Relaxed point defects in Zn3BeO4 (I-42m)

Each is one defect in a periodic cell, named by the atoms that it adds and removes. Nearby atoms may have rearranged, and its site needn't be the most stable one. Unless it was free, the lattice is the bulk crystal's, which may come from another functional.

One O vacancy (Be10O39Zn30, charge +2), relaxed in r2SCAN:
79
Lattice="-4.3749 0 8.6165 -8.7497 4.3749 0 -6.5623 -6.5623 -4.3083" pbc="T T T"
O -7.8 -5.359 -3.33
O -9.712 -3.425 -3.329
Zn -6.731 -4.148 -2.358
Zn -12.886 -2.361 -2.372
Zn -10.892 0.025 -2.176
Zn -10.923 -4.419 -2.144
Zn -8.784 -2.161 -2.146
O -9.995 -1.221 -0.955
O -5.602 -1.243 -0.962
O -7.517 1.222 -0.967
O -11.837 1.284 -1.011
O -9.978 -5.614 -0.948
O -7.523 -3.179 -0.95
O -11.93 -3.146 -0.95
Zn -8.781 -4.386 0.01
Be -10.94 -2.181 -0.006
Be -6.553 -2.189 -0.008
Zn -8.733 -0.007 0.002
Zn -4.385 -0.015 0.018
Be -10.887 2.227 -0.007
Be -6.566 2.159 -0.018
Zn -12.874 0.25 0.198
Be -15.579 -2.456 0.265
O -5.588 -3.176 0.943
O -7.51 -1.25 0.948
O -11.928 -1.224 0.942
O -14.376 -3.156 0.968
O -9.996 -3.139 0.954
O -16.272 -1.247 0.962
O -3.145 -1.247 0.963
O -9.975 1.223 0.953
O -5.61 1.233 0.966
O -7.543 3.145 0.962
Zn -10.949 -4.374 2.148
Zn -8.736 -2.203 2.141
Zn -6.576 -0.009 2.147
Zn -17.553 -2.191 2.199
Zn -13.123 -2.204 2.16
Zn -4.382 -2.156 2.194
Zn -15.305 -0.006 2.163
Zn -10.891 -0.008 2.166
Zn -2.215 -0.019 2.163
Zn -8.756 2.169 2.158
O -7.782 -3.422 3.338
O -14.071 -0.964 3.332
O -9.686 -0.967 3.337
O -12.165 0.934 3.316
O -7.797 0.959 3.339
O -9.716 -5.312 3.362
O -16.54 -3.406 3.359
O -12.166 -3.42 3.365
O -5.343 -0.949 3.352
O -9.703 3.419 3.36
Zn -10.936 -6.549 4.301
Be -13.148 -4.381 4.301
Be -8.739 -4.363 4.291
Zn -15.262 -2.193 4.264
Zn -6.567 -2.184 4.309
Zn -10.936 -2.144 4.262
Be -13.121 -0.006 4.3
Be -8.738 0.002 4.306
Be -4.382 -0.003 4.318
Zn -10.983 2.136 4.32
Zn -6.58 2.15 4.313
O -14.063 0.969 5.244
O -9.686 -3.402 5.267
O -12.166 -0.971 5.272
O -16.519 -0.938 5.264
O -7.779 -0.943 5.261
O -9.71 0.962 5.264
O -5.334 0.962 5.271
O -12.151 3.413 5.265
Zn -8.734 -2.146 6.448
Zn -10.937 -0.011 6.46
Zn -6.551 -0.006 6.465
Zn -8.764 2.127 6.512
Zn -13.122 2.184 6.46
O -5.572 -1.207 7.658
O -7.519 1.208 7.675

One O vacancy (Be10O39Zn30, charge +1, atomic moments summing to 0.6 μB), relaxed in r2SCAN:
79
Lattice="-4.3749 0 8.6165 -8.7497 4.3749 0 -6.5623 -6.5623 -4.3083" pbc="T T T"
Zn -6.556 -6.546 -4.299
O -7.75 -5.318 -3.296
O -9.708 -3.42 -3.328
Zn -10.895 0.011 -2.17
Zn -10.97 -4.356 -2.147
Zn -6.463 -4.391 -2.15
Zn -8.72 -2.206 -2.147
Zn -13.141 -2.088 -2.149
O -9.995 -5.589 -0.967
O -7.478 -3.212 -0.974
O -11.964 -3.108 -0.974
O -9.968 -1.238 -0.971
O -5.59 -1.237 -0.959
O -11.85 1.263 -0.997
O -7.517 1.245 -0.946
Zn -13.063 0.05 -0.055
Zn -8.768 -4.38 -0.012
Be -10.951 -2.178 -0.024
Be -6.542 -2.212 -0.017
Zn -8.732 -0.01 -0.003
Zn -4.373 -0.008 0.027
Be -10.905 2.207 -0.003
Be -6.558 2.198 0.017
Be -15.559 -2.439 0.244
O -5.573 -3.199 0.921
O -10 -3.144 0.935
O -7.511 -1.266 0.939
O -11.935 -1.215 0.921
O -14.375 -3.158 0.972
O -16.273 -1.247 0.961
O -3.129 -1.231 0.968
O -9.962 1.226 0.952
O -5.611 1.23 0.968
O -7.508 3.193 1.005
Zn -10.953 -4.374 2.137
Zn -8.759 -2.196 2.137
Zn -4.374 -2.194 2.138
Zn -10.931 -0.002 2.128
Zn -6.576 -0.022 2.138
Zn -8.743 2.181 2.147
Zn -17.545 -2.191 2.194
Zn -13.118 -2.18 2.16
Zn -15.289 -0.006 2.158
Zn -2.205 0.017 2.157
O -9.715 -5.309 3.347
O -12.166 -3.416 3.348
O -7.778 -3.413 3.32
O -9.715 -0.963 3.33
O -5.33 -0.967 3.325
O -12.17 0.937 3.322
O -7.799 0.952 3.331
O -16.538 -3.405 3.355
O -14.082 -0.969 3.351
O -9.715 3.412 3.362
Be -13.112 -4.368 4.331
Be -8.734 -4.355 4.285
Zn -15.297 -2.192 4.318
Zn -10.942 -2.179 4.299
Zn -6.558 -2.185 4.299
Be -13.12 -0.007 4.307
Be -8.751 -0.002 4.297
Be -4.382 -0.002 4.293
Zn -10.98 2.134 4.316
Zn -6.578 2.163 4.29
O -9.69 -3.4 5.252
O -12.157 -0.96 5.28
O -16.525 -0.937 5.256
O -7.781 -0.948 5.252
O -14.063 0.974 5.254
O -9.707 0.964 5.275
O -5.342 0.96 5.253
O -12.155 3.419 5.257
Zn -8.732 -2.163 6.444
Zn -10.94 0 6.481
Zn -6.553 -0.007 6.461
Zn -8.748 2.132 6.527
Zn -13.118 2.194 6.465
O -5.576 -1.207 7.663
O -7.495 1.209 7.689

One Zn vacancy (Be10O40Zn29, charge -2), relaxed in r2SCAN:
79
Lattice="-4.3749 0 8.6165 -8.7497 4.3749 0 -6.5623 -6.5623 -4.3083" pbc="T T T"
O -9.783 -3.338 -3.371
O -7.932 -5.193 -3.284
Zn -10.925 -4.374 -2.158
Zn -6.567 -4.42 -2.242
Zn -13.17 -2.184 -2.245
Zn -8.745 -2.217 -2.154
Zn -10.914 0.019 -2.139
O -9.973 -5.616 -0.965
O -7.51 -3.156 -0.96
O -11.895 -3.127 -0.977
O -14.378 -1.249 -0.99
O -9.965 -1.231 -0.956
O -5.591 -1.245 -0.969
O -7.482 1.186 -0.958
O -11.965 1.151 -0.935
Zn -8.751 -4.396 -0.002
Be -15.338 -2.196 -0.025
Be -10.939 -2.196 -0.004
Be -6.56 -2.2 -0.009
Zn -13.181 -0.054 0.002
Zn -8.735 -0.005 0.004
Zn -4.321 -0.03 -0.027
Be -10.957 2.146 -0.027
Be -6.523 2.157 0.026
O -14.364 -3.153 0.932
O -5.525 1.158 0.949
O -5.616 -3.16 0.968
O -9.983 -3.146 0.957
O -16.273 -1.252 0.963
O -3.158 -1.275 0.969
O -11.907 -1.242 0.967
O -7.513 -1.237 0.963
O -9.993 1.189 0.956
O -7.378 3.012 1.022
Zn -13.158 -2.193 2.142
Zn -2.141 0.008 2.067
Zn -8.75 2.245 2.062
Zn -10.94 -4.415 2.215
Zn -17.567 -2.181 2.232
Zn -8.746 -2.213 2.157
Zn -4.399 -2.192 2.159
Zn -15.358 0.005 2.16
Zn -10.945 -0.009 2.156
Zn -6.563 0.014 2.151
O -9.563 -5.167 3.263
O -16.53 -3.441 3.326
O -12.195 -3.388 3.337
O -9.709 -0.965 3.344
O -14.093 -0.941 3.334
O -12.174 0.953 3.346
O -7.808 0.963 3.328
O -9.728 3.401 3.326
O -7.707 -3.32 3.388
O -5.324 -0.944 3.353
Be -13.157 -4.345 4.327
Be -8.724 -4.326 4.288
Zn -15.368 -2.151 4.281
Zn -10.942 -2.2 4.295
Be -13.131 0.003 4.318
Be -8.74 0.007 4.3
Be -4.364 0.015 4.312
Zn -10.957 2.206 4.294
Zn -6.563 2.195 4.263
Zn -6.511 -2.134 4.396
O -9.729 0.961 5.242
O -9.696 -3.379 5.266
O -12.164 -0.972 5.265
O -16.527 -0.909 5.274
O -7.787 -0.91 5.294
O -14.04 0.963 5.298
O -5.337 0.981 5.259
O -12.17 3.415 5.28
Zn -10.925 -0.018 6.449
Zn -8.756 2.177 6.431
Zn -8.711 -2.187 6.457
Zn -6.477 0.02 6.546
Zn -13.097 2.242 6.568
O -5.739 -1.37 7.583
O -7.535 1.257 7.638

One interstitial O atom (Be10O41Zn30, charge -2), loosely relaxed in r2SCAN:
81
Lattice="-4.3749 0 8.6165 -8.7497 4.3749 0 -6.5623 -6.5623 -4.3083" pbc="T T T"
O -9.723 -3.525 -3.351
O -7.772 -5.369 -3.342
Zn -8.76 -2.226 -2.265
Zn -10.915 -4.516 -2.174
Zn -6.537 -4.367 -2.187
Zn -10.989 -0.022 -2.19
Zn -13.121 -2.261 -2.127
O -7.532 -3.129 -1.062
O -9.981 -1.283 -1.09
O -9.918 -5.669 -0.966
O -11.846 -3.252 -1.034
O -14.324 -1.222 -0.98
O -5.66 -1.153 -1.037
O -11.928 1.251 -1.002
O -7.576 1.261 -0.987
Zn -8.572 -4.478 -0.062
Be -10.779 -2.351 -0.066
Be -6.726 -2.036 -0.064
Zn -13.124 0.024 -0.062
Zn -8.938 0.074 -0.092
Zn -13.101 -4.371 0.005
Be -15.235 -2.18 0.022
Zn -4.406 -0.049 -0.003
Be -6.599 2.15 -0.011
Be -10.989 2.198 0.009
O -9.786 -3.336 0.873
O -7.733 -1.059 0.867
O -5.64 1.181 0.939
O -14.274 -3.125 0.98
O -5.948 -2.773 0.996
O -11.531 -1.583 0.988
O -16.153 -1.252 1.004
O -3.197 -1.255 0.97
O -10.078 1.248 0.984
O -7.542 3.112 0.965
O -13.117 0.004 1.767
Zn -10.93 -4.306 2.115
Zn -8.764 -2.187 2.103
Zn -6.585 -0.103 2.119
Zn -2.169 -0.077 2.127
Zn -4.402 -2.358 2.175
Zn -17.44 -2.112 2.194
Zn -13.084 -1.999 2.168
Zn -11.117 -0.031 2.173
Zn -15.126 0.055 2.172
Zn -8.775 2.118 2.15
O -7.797 -3.417 3.341
O -9.699 -0.931 3.343
O -7.759 0.955 3.34
O -9.731 -5.316 3.351
O -16.563 -3.447 3.355
O -12.173 -3.423 3.352
O -5.319 -0.956 3.361
O -9.638 3.434 3.352
O -14.181 -1.04 3.656
O -12.08 1.075 3.662
Be -13.113 -4.406 4.299
Be -8.763 -4.358 4.295
Zn -10.942 -2.157 4.255
Zn -6.567 -2.192 4.272
Be -8.734 0.015 4.301
Be -4.349 -0.001 4.315
Zn -15.386 -2.264 4.403
Be -13.13 0.02 4.41
Zn -10.846 2.288 4.404
O -9.719 -3.39 5.241
O -16.638 -0.973 5.298
O -12.126 -0.96 5.295
O -7.78 -0.96 5.261
O -14.125 1.004 5.337
O -9.61 1.004 5.305
O -5.32 0.967 5.272
O -12.134 3.505 5.334
Zn -8.802 -2.147 6.441
Zn -6.555 -0.002 6.443
Zn -10.951 0.097 6.41
Zn -13.137 2.253 6.435
Zn -8.667 2.24 6.499
O -5.627 -1.216 7.676
O -7.511 1.186 7.671
Zn -13.108 4.365 8.608

One interstitial O atom (Be10O41Zn30, charge -1, atomic moments summing to 0.9 μB), loosely relaxed in r2SCAN:
81
Lattice="-4.3749 0 8.6165 -8.7497 4.3749 0 -6.5623 -6.5623 -4.3083" pbc="T T T"
O -7.828 -5.384 -3.354
O -9.735 -3.457 -3.329
Zn -6.597 -4.359 -2.269
Zn -8.77 -2.185 -2.198
Zn -10.932 -4.442 -2.144
Zn -13.113 -2.212 -2.114
Zn -10.983 -0.007 -2.14
O -9.951 -5.664 -0.983
O -11.854 -3.175 -0.961
O -7.513 -3.131 -1.045
O -9.999 -1.253 -0.982
O -14.401 -1.214 -1.033
O -5.654 -1.18 -1
O -11.941 1.301 -1.039
O -7.55 1.26 -0.964
Zn -13.411 0.282 -0.247
Zn -8.571 -4.522 -0.104
Zn -13.103 -4.374 0.008
Be -10.762 -2.356 -0.011
Be -15.264 -2.199 0.002
Be -6.684 -2.083 -0.033
Zn -4.413 -0.022 0.007
Zn -8.838 0.054 -0.038
Be -10.988 2.201 -0.01
Be -6.58 2.182 0.007
O -9.741 -3.372 0.859
O -7.644 -1.138 0.919
O -14.298 -3.136 0.961
O -5.818 -2.947 0.965
O -16.167 -1.265 1
O -3.21 -1.267 0.959
O -10.045 1.242 0.957
O -5.629 1.213 0.967
O -7.524 3.143 0.977
O -11.316 -1.805 1.358
O -12.843 -0.276 1.419
Zn -10.928 -4.302 2.126
Zn -8.791 -2.195 2.139
Zn -2.199 -0.087 2.128
Zn -8.77 2.156 2.139
Zn -4.388 -2.325 2.166
Zn -17.475 -2.127 2.177
Zn -13.126 -2.102 2.189
Zn -6.577 -0.053 2.153
Zn -15.188 0.011 2.18
Zn -11.015 0.014 2.179
O -7.783 -3.411 3.345
O -7.768 0.983 3.338
O -9.725 -5.311 3.357
O -12.197 -3.456 3.388
O -16.558 -3.415 3.359
O -5.326 -0.973 3.351
O -9.676 -0.917 3.38
O -9.684 3.411 3.354
O -14.152 -0.971 3.533
O -12.153 1.037 3.531
Zn -10.969 -2.149 4.237
Be -13.149 -4.4 4.314
Be -8.752 -4.352 4.297
Zn -19.669 -2.184 4.311
Zn -6.566 -2.189 4.305
Be -8.727 0.034 4.305
Be -4.364 -0.007 4.312
Zn -15.364 -2.209 4.371
Be -13.144 0.025 4.392
Zn -10.908 2.241 4.372
O -9.722 -3.374 5.23
O -16.599 -0.952 5.301
O -12.156 -0.948 5.294
O -7.758 -0.915 5.257
O -14.118 0.985 5.342
O -9.661 1 5.294
O -5.318 0.972 5.272
O -12.155 3.466 5.318
Zn -8.8 -2.092 6.386
Zn -10.952 0.074 6.432
Zn -6.549 0.027 6.47
Zn -13.146 2.234 6.468
Zn -8.717 2.233 6.485
O -5.621 -1.203 7.682
O -7.55 1.206 7.673

One interstitial Zn atom (Be10O40Zn31, charge +2), loosely relaxed in r2SCAN:
81
Lattice="-4.3749 0 8.6165 -8.7497 4.3749 0 -6.5623 -6.5623 -4.3083" pbc="T T T"
O -7.82 -5.369 -3.381
O -9.684 -3.414 -3.31
Zn -6.652 -4.36 -2.276
Zn -10.917 -4.411 -2.153
Zn -13.041 -2.25 -2.179
Zn -8.747 -2.182 -2.122
O -11.724 1.398 -1.171
O -14.454 -1.386 -1.115
O -9.935 -5.604 -0.965
O -7.505 1.25 -0.982
O -11.861 -3.175 -0.933
O -7.478 -3.155 -0.936
O -10.051 -1.168 -0.942
O -5.616 -1.224 -0.935
Be -10.868 2.358 -0.06
Zn -8.715 -4.425 -0.001
Be -15.36 -2.337 -0.033
Be -10.865 -2.346 0.039
Be -6.617 -2.085 0.028
Zn -11.653 0.014 -0.021
Zn -4.384 0.026 -0.017
Zn -8.697 0.055 -0.029
Be -6.55 2.192 -0.006
Zn -14.177 -0.081 0.093
O -14.35 -3.175 0.936
O -3.143 -1.218 0.91
O -10.066 1.179 0.927
O -9.89 -3.207 0.971
O -16.145 -1.2 0.957
O -7.57 -1.171 0.964
O -5.597 1.241 0.956
O -7.513 3.125 0.969
O -5.719 -3.021 1.13
O -11.77 -1.381 1.134
Zn -2.186 -0.022 2.14
Zn -8.754 2.167 2.131
Zn -10.928 -4.384 2.171
Zn -17.464 -2.16 2.155
Zn -13.183 -2.248 2.198
Zn -8.724 -2.191 2.171
Zn -4.308 -2.137 2.18
Zn -6.545 0.018 2.155
Zn -15.389 -0.006 2.388
Zn -10.823 -0.009 2.394
O -9.658 -5.299 3.345
O -16.534 -3.407 3.338
O -5.293 -0.912 3.334
O -12.148 0.962 3.341
O -7.806 0.952 3.332
O -9.758 3.341 3.336
O -12.158 -3.429 3.363
O -14.063 -0.974 3.385
O -9.644 -1.024 3.441
O -7.796 -3.342 3.457
Be -13.134 -4.382 4.305
Be -8.757 -4.351 4.337
Zn -15.291 -2.25 4.314
Zn -10.957 -2.208 4.333
Zn -19.604 -2.142 4.332
Zn -6.53 -2.068 4.324
Be -13.083 0.014 4.305
Be -8.712 0.007 4.348
Be -4.345 0.033 4.31
Zn -6.561 2.148 4.296
Zn -10.96 2.184 4.367
O -16.534 -0.985 5.248
O -13.995 1.047 5.2
O -9.714 -3.422 5.303
O -12.17 -0.961 5.292
O -7.759 -0.908 5.317
O -9.713 0.952 5.268
O -5.31 0.979 5.264
O -12.126 3.468 5.275
Zn -15.212 0.01 6.18
Zn -8.798 -2.131 6.43
Zn -10.93 0.003 6.462
Zn -6.529 0.054 6.488
Zn -13.087 2.249 6.462
Zn -8.764 2.168 6.458
O -5.509 -1.135 7.666
O -7.534 1.253 7.659

One interstitial Zn atom (Be10O40Zn31, charge +1, atomic moments summing to 0.7 μB), loosely relaxed in r2SCAN:
81
Lattice="-4.3749 0 8.6165 -8.7497 4.3749 0 -6.5623 -6.5623 -4.3083" pbc="T T T"
Zn -15.218 -2.126 -4.256
O -7.833 -5.358 -3.376
O -9.698 -3.415 -3.321
Zn -6.655 -4.346 -2.26
Zn -10.922 -4.402 -2.149
Zn -13.072 -2.215 -2.12
Zn -8.765 -2.17 -2.145
O -11.624 1.437 -1.214
O -14.564 -1.397 -1.136
O -9.944 -5.614 -0.975
O -7.51 -3.129 -0.961
O -7.503 1.256 -0.981
O -11.848 -3.167 -0.918
O -10.037 -1.173 -0.942
O -5.623 -1.229 -0.94
Be -10.848 2.362 -0.062
Zn -8.683 -4.449 -0.031
Be -15.386 -2.326 -0.03
Be -6.65 -2.082 0.024
Zn -11.701 0.002 -0.002
Zn -4.387 0.019 -0.019
Zn -8.715 0.068 -0.033
Be -6.552 2.195 0.002
Be -10.821 -2.356 0.057
Zn -14.03 -0.06 0.067
O -14.353 -3.165 0.933
O -3.145 -1.223 0.904
O -10.049 1.201 0.935
O -9.841 -3.253 0.958
O -16.186 -1.233 0.971
O -7.595 -1.145 0.96
O -5.596 1.237 0.958
O -7.499 3.131 0.985
O -5.828 -2.999 1.137
O -11.613 -1.444 1.214
Zn -4.35 -2.173 2.134
Zn -2.187 -0.033 2.137
Zn -8.745 2.18 2.147
Zn -10.925 -4.371 2.165
Zn -17.485 -2.168 2.164
Zn -13.149 -2.212 2.159
Zn -8.723 -2.198 2.168
Zn -6.548 0.014 2.157
Zn -15.386 -0.01 2.337
Zn -10.808 0.004 2.388
O -16.539 -3.41 3.341
O -5.295 -0.924 3.331
O -12.16 0.962 3.332
O -7.796 0.959 3.344
O -9.665 -5.294 3.351
O -12.167 -3.432 3.358
O -14.071 -0.979 3.374
O -9.625 -1.015 3.449
O -9.786 3.318 3.351
O -7.793 -3.358 3.453
Be -13.14 -4.381 4.301
Be -8.753 -4.351 4.339
Zn -15.3 -2.239 4.31
Zn -10.952 -2.207 4.313
Zn -6.534 -2.083 4.323
Be -13.092 0.009 4.291
Be -4.351 0.024 4.304
Zn -6.554 2.162 4.305
Be -8.705 0.007 4.358
Zn -10.986 2.166 4.374
O -13.997 1.033 5.198
O -9.715 -3.414 5.297
O -16.546 -0.995 5.255
O -12.166 -0.957 5.275
O -7.752 -0.905 5.322
O -9.712 0.953 5.277
O -5.306 0.979 5.264
O -12.146 3.46 5.28
Zn -15.226 0.005 6.205
Zn -8.767 -2.158 6.453
Zn -10.933 -0.001 6.462
Zn -6.521 0.051 6.493
Zn -13.106 2.24 6.467
Zn -8.758 2.184 6.456
O -5.482 -1.108 7.683
O -7.54 1.25 7.655

One interstitial Be atom (Be11O40Zn30, charge +2), loosely relaxed in r2SCAN:
81
Lattice="-4.3749 0 8.6165 -8.7497 4.3749 0 -6.5623 -6.5623 -4.3083" pbc="T T T"
Zn -6.581 -6.542 -4.302
O -7.825 -5.324 -3.363
O -9.705 -3.367 -3.317
Zn -10.934 -4.369 -2.163
Zn -6.642 -4.365 -2.165
Zn -13.169 -2.242 -2.184
Zn -8.759 -2.138 -2.134
O -9.989 -5.589 -0.962
O -11.902 -3.124 -0.961
O -14.419 -1.271 -1.022
O -7.468 1.254 -1.02
O -7.557 -3.112 -0.943
O -5.577 -1.251 -0.94
O -10.053 -1.052 -0.886
O -11.838 1.051 -0.88
Zn -8.763 -4.387 0.005
Be -10.945 -2.263 -0.006
Be -15.345 -2.21 -0.019
Be -6.565 -2.186 0.022
Zn -13.398 -0.027 -0.006
Be -10.948 0 0.015
Zn -8.488 0.021 -0.004
Zn -4.373 0.031 -0.007
Be -6.547 2.205 -0.021
Be -10.946 2.275 0.007
O -14.323 -3.108 0.941
O -11.836 -1.057 0.903
O -10.052 1.051 0.899
O -7.58 3.1 0.938
O -9.994 -3.122 0.954
O -5.641 -3.135 1.006
O -16.272 -1.227 0.952
O -7.495 -1.246 1.006
O -3.15 -1.236 0.953
O -5.608 1.244 0.956
Zn -10.957 -4.371 2.149
Zn -17.509 -2.164 2.169
Zn -13.126 -2.157 2.151
Zn -8.746 -2.212 2.169
Zn -4.381 -2.174 2.162
Zn -15.355 -0.011 2.196
Zn -6.527 0.019 2.174
Zn -2.204 0.016 2.159
Zn -8.77 2.146 2.155
Zn -10.92 -0.009 2.443
O -9.743 -5.318 3.346
O -16.538 -3.404 3.332
O -12.165 -3.371 3.338
O -14.065 -0.936 3.347
O -7.806 0.938 3.342
O -9.728 3.382 3.321
O -7.804 -3.418 3.387
O -9.672 -1.021 3.426
O -5.322 -0.946 3.352
O -12.18 1.012 3.397
Be -8.787 -4.387 4.307
Be -13.138 -4.342 4.308
Zn -15.296 -2.212 4.259
Zn -6.574 -2.138 4.281
Be -13.124 0.027 4.322
Be -4.378 0.017 4.316
Zn -6.578 2.177 4.298
Zn -10.941 -2.227 4.381
Be -8.721 -0.012 4.354
Zn -10.941 2.237 4.373
O -16.591 -1.032 5.223
O -14.078 1.005 5.247
O -9.698 -3.441 5.329
O -7.775 -0.97 5.334
O -12.17 -0.938 5.291
O -9.687 0.974 5.262
O -5.347 0.978 5.263
O -12.179 3.45 5.291
Zn -15.345 -0.012 6.197
Zn -10.875 -0.018 6.441
Zn -8.734 2.218 6.445
Zn -8.732 -2.21 6.493
Zn -6.551 0.041 6.486
Zn -13.125 2.21 6.461
O -5.622 -1.243 7.67
O -7.528 1.265 7.662

O in place of one Zn atom (Be10O41Zn29, charge +2), loosely relaxed in r2SCAN:
80
Lattice="-4.3749 0 8.6165 -8.7497 4.3749 0 -6.5623 -6.5623 -4.3083" pbc="T T T"
O -7.866 -5.436 -3.451
O -9.694 -3.437 -3.332
O -6.139 -4.294 -2.252
Zn -13.008 -2.237 -2.304
Zn -10.907 0.004 -2.177
Zn -10.939 -4.378 -2.14
Zn -8.733 -2.217 -2.132
O -14.149 -0.727 -1.451
O -9.984 -5.607 -0.951
O -11.953 -3.128 -0.97
O -9.992 -1.229 -0.972
O -11.832 1.265 -0.98
O -5.615 -1.22 -0.924
O -7.539 1.222 -0.949
O -7.602 -3.058 -0.83
Zn -8.756 -4.378 -0.039
Be -10.958 -2.177 -0.024
Be -6.576 -2.162 0.046
Zn -8.768 -0.004 0.006
Zn -4.373 0.01 0.04
Be -10.891 2.208 0.017
Be -6.571 2.165 -0.006
Zn -8.754 4.37 0.012
Zn -13.026 0.159 0.076
Be -15.566 -2.404 0.217
O -10.006 -3.153 0.941
O -14.384 -3.14 0.936
O -11.936 -1.212 0.921
O -5.602 -3.14 0.983
O -16.29 -1.243 0.971
O -7.539 -1.216 0.999
O -3.138 -1.224 0.977
O -9.979 1.222 0.983
O -5.614 1.232 0.975
O -7.536 3.141 0.962
Zn -10.943 -4.386 2.141
Zn -13.122 -2.203 2.13
Zn -8.78 -2.202 2.144
Zn -17.553 -2.224 2.173
Zn -4.362 -2.163 2.189
Zn -15.31 -0.004 2.158
Zn -10.921 -0.029 2.166
Zn -6.575 0.013 2.175
Zn -2.175 0.034 2.158
Zn -8.753 2.182 2.166
O -16.542 -3.43 3.341
O -12.165 -3.428 3.344
O -14.07 -0.973 3.317
O -12.167 0.93 3.329
O -9.707 -5.332 3.358
O -7.823 -3.421 3.358
O -9.743 -1.027 3.39
O -5.348 -0.955 3.353
O -7.83 0.939 3.361
O -9.729 3.412 3.366
Be -8.639 -4.503 4.219
Be -13.132 -4.384 4.305
Zn -15.241 -2.243 4.255
Zn -11.023 -2.185 4.314
Zn -6.565 -2.191 4.302
Be -13.134 -0.011 4.295
Be -8.777 -0.024 4.32
Be -4.387 -0.003 4.312
Zn -10.981 2.136 4.317
Zn -6.584 2.157 4.292
O -16.449 -0.981 5.194
O -14.084 0.957 5.236
O -12.188 -0.964 5.292
O -7.801 -0.976 5.273
O -9.731 0.939 5.279
O -5.35 0.96 5.266
O -12.175 3.402 5.261
O -9.679 -3.485 5.423
Zn -13.139 2.162 6.449
Zn -10.963 -0.006 6.488
Zn -6.549 -0.01 6.468
Zn -8.769 2.145 6.471
Zn -8.697 -2.083 6.562
O -7.536 1.215 7.646
O -5.583 -1.233 7.65

O in place of one Zn atom (Be10O41Zn29, charge -2), relaxed in r2SCAN:
80
Lattice="-4.3749 0 8.6165 -8.7497 4.3749 0 -6.5623 -6.5623 -4.3083" pbc="T T T"
O -9.811 -3.331 -3.359
O -7.988 -5.17 -3.21
Zn -6.576 -4.434 -2.219
Zn -13.187 -2.188 -2.227
Zn -10.938 -4.378 -2.141
Zn -8.762 -2.24 -2.133
Zn -10.899 0.022 -2.105
O -9.98 -5.616 -0.956
O -11.907 -3.131 -0.963
O -14.397 -1.267 -0.969
O -7.518 -3.163 -0.942
O -9.971 -1.244 -0.932
O -5.602 -1.249 -0.938
O -11.985 1.119 -0.907
O -7.485 1.188 -0.937
Zn -8.761 -4.401 0.006
Be -15.353 -2.217 -0.007
Be -10.952 -2.209 0.01
Be -6.573 -2.212 0.011
Zn -13.203 -0.074 0.023
Zn -4.304 -0.051 -0.003
Zn -8.735 -0.012 0.01
Be -10.975 2.113 -0.004
Be -6.519 2.135 0.056
O -14.375 -3.171 0.952
O -9.999 -3.159 0.975
O -5.644 -3.186 0.985
O -16.296 -1.276 0.977
O -11.93 -1.27 0.983
O -3.158 -1.304 0.99
O -7.527 -1.246 0.975
O -5.51 1.136 0.957
O -10.005 1.16 0.971
O -7.353 2.949 1.095
Zn -6.575 0.014 2.15
Zn -2.158 -0.017 2.096
Zn -8.774 2.215 2.08
Zn -11.05 -4.414 2.164
Zn -17.577 -2.295 2.181
Zn -13.178 -2.209 2.174
Zn -8.748 -2.223 2.173
Zn -4.411 -2.231 2.165
Zn -10.951 -0.055 2.163
Zn -15.394 -0.012 2.185
O -9.295 -4.898 3.115
O -5.324 -0.95 3.319
O -12.187 0.908 3.344
O -7.837 0.93 3.335
O -9.737 3.377 3.344
O -10.377 -5.979 3.385
O -16.535 -3.445 3.353
O -12.196 -3.393 3.374
O -7.652 -3.257 3.438
O -14.12 -0.955 3.353
O -9.718 -0.992 3.369
Zn -6.603 2.184 4.236
Zn -10.941 -2.214 4.334
Zn -15.396 -2.145 4.309
Be -13.144 -0.019 4.335
Be -8.747 -0.016 4.325
Be -4.378 0 4.281
Zn -10.96 2.147 4.28
Be -13.177 -4.343 4.363
Be -8.621 -4.21 4.389
Zn -6.457 -2.087 4.443
O -5.383 0.955 5.2
O -12.196 3.362 5.216
O -9.682 -3.379 5.313
O -12.176 -0.991 5.288
O -16.538 -0.893 5.312
O -7.787 -0.914 5.324
O -14.036 0.949 5.318
O -9.738 0.939 5.27
Zn -8.697 -2.165 6.51
Zn -10.941 -0.034 6.476
Zn -8.759 2.155 6.459
Zn -6.444 0.019 6.573
Zn -13.088 2.252 6.585
O -5.78 -1.429 7.575
O -7.526 1.246 7.659
